Computed properties of LaAgIn4Ga2 (P4/mmm)

LaAgIn4Ga2 was built from LaPdIn4Ga2 (P4/mmm; itself a constructed crystal) by replacing Pd by Ag.

VASP relaxed the cell in r2SCAN, with PBE PAW potentials (Ga_d, Ag, In_d, La), a 450 eV cutoff, Gaussian smearing of 0.1 eV. A copy was also relaxed with PBEsol (GPAW).

Computing times, on virtual CPUs of a shared Intel Xeon server
Method | k-points | One run
r2SCAN (VASP) | 9×9×5 | not given
r2SCAN (GPAW) | 9×9×5 | 3 min on 8 CPUs
PBEsol (GPAW) | 9×9×5 | 2.5 min on 4 CPUs
SCAN+rVV10 (VASP) | 9×9×5 | not given
One run is the wall time to compute the 8-atom cell from scratch, at fixed geometry with those k-points, plus any analysis of its bands, orbitals and charges, which differs between methods.

The density of states is a broadened average over interpolated bands, and can be 20% or more from the value at the Fermi level itself.

The crystal is tetragonal (P4/mmm). Its primitive cell in fractional coordinates:
a, b, c = 4.786, 4.786, 8.313 Å; α, β, γ = 90°, 90°, 90°
Ga 0.5 0.5 0.1446
Ga 0.5 0.5 0.8554
Ag 0 0 0.5
In 0 0.5 0.3164
In 0 0.5 0.6836
In 0.5 0 0.3164
In 0.5 0 0.6836
La 0 0 0

Formation energy (eV/atom): r2SCAN gives −0.350, PBEsol gives −0.303
Volume per atom (Å³): r2SCAN gives 23.80, PBEsol gives 23.08
Density of states at E_F (states/eV per atom): r2SCAN gives 0.27, PBEsol gives 0.28

It has no band gap in r2SCAN. The machine-learned potential SevenNet-0 has no result, as it relaxes the crystal to another structure.